Relaxed crystal structures

NaFeAsO4 (P1), relaxed in r2SCAN+U:
{"group": "P1", "cell": {"a": 5.037, "b": 5.039, "c": 9.315, "alpha": 90.43, "beta": 105, "gamma": 119.86}, "sites": [["Na", "1a", 0, 0, 0], ["Na", "1a", 0.1494, 0.5849, 0.7229], ["Fe", "1a", 0.232, 0.1335, 0.372], ["Fe", "1a", 0.877, 0.4475, 0.3506], ["As", "1a", 0.4159, 0.7212, 0.1559], ["As", "1a", 0.6971, 0.8599, 0.5668], ["O", "1a", 0.1546, 0.758, 0.2301], ["O", "1a", 0.2692, 0.6684, 0.9707], ["O", "1a", 0.3328, 0.522, 0.501], ["O", "1a", 0.447, 0.4129, 0.2114], ["O", "1a", 0.6747, 0.1662, 0.5004], ["O", "1a", 0.7877, 0.049, 0.2165], ["O", "1a", 0.7985, 0.9219, 0.7525], ["O", "1a", 0.9754, 0.8252, 0.5089]]}

Sr4FeO5 (Pmmm), relaxed in r2SCAN+U:
{"group": "Pmmm", "cell": {"a": 3.569, "b": 3.814, "c": 23.476}, "sites": [["Sr", "1f", 0.5, 0.5, 0], ["O", "1a", 0, 0, 0], ["Fe", "2q", 0, 0, 0.0878], ["O", "2r", 0, 0.5, 0.0872], ["O", "2q", 0, 0, 0.1757], ["Sr", "2t", 0.5, 0.5, 0.1717], ["Sr", "2q", 0, 0, 0.2821], ["O", "2t", 0.5, 0.5, 0.2814], ["Sr", "2t", 0.5, 0.5, 0.3909], ["O", "2q", 0, 0, 0.3911], ["Sr", "1c", 0, 0, 0.5], ["O", "1h", 0.5, 0.5, 0.5]]}

Ca4MgO5 (R-3m), relaxed in r2SCAN+U:
{"group": "R-3m", "cell": {"a": 3.312, "c": 81.263}, "sites": [["Mg", "6c", 0, 0, 0.3477], ["Ca", "6c", 0, 0, 0.0459], ["Ca", "6c", 0, 0, 0.253], ["Ca", "6c", 0, 0, 0.4482], ["Ca", "6c", 0, 0, 0.1494], ["O", "3a", 0, 0, 0], ["O", "6c", 0, 0, 0.3047], ["O", "6c", 0, 0, 0.3964], ["O", "6c", 0, 0, 0.0976], ["O", "6c", 0, 0, 0.2012], ["O", "3b", 0, 0, 0.5]]}

Ca4NiO5 (R-3m), relaxed in r2SCAN+U:
{"group": "R-3m", "cell": {"a": 3.315, "c": 80.101}, "sites": [["Ni", "6c", 0, 0, 0.347], ["Ca", "6c", 0, 0, 0.0442], ["Ca", "6c", 0, 0, 0.2542], ["Ca", "6c", 0, 0, 0.4475], ["Ca", "6c", 0, 0, 0.1492], ["O", "3a", 0, 0, 0], ["O", "6c", 0, 0, 0.3061], ["O", "6c", 0, 0, 0.395], ["O", "6c", 0, 0, 0.0967], ["O", "6c", 0, 0, 0.2017], ["O", "3b", 0, 0, 0.5]]}
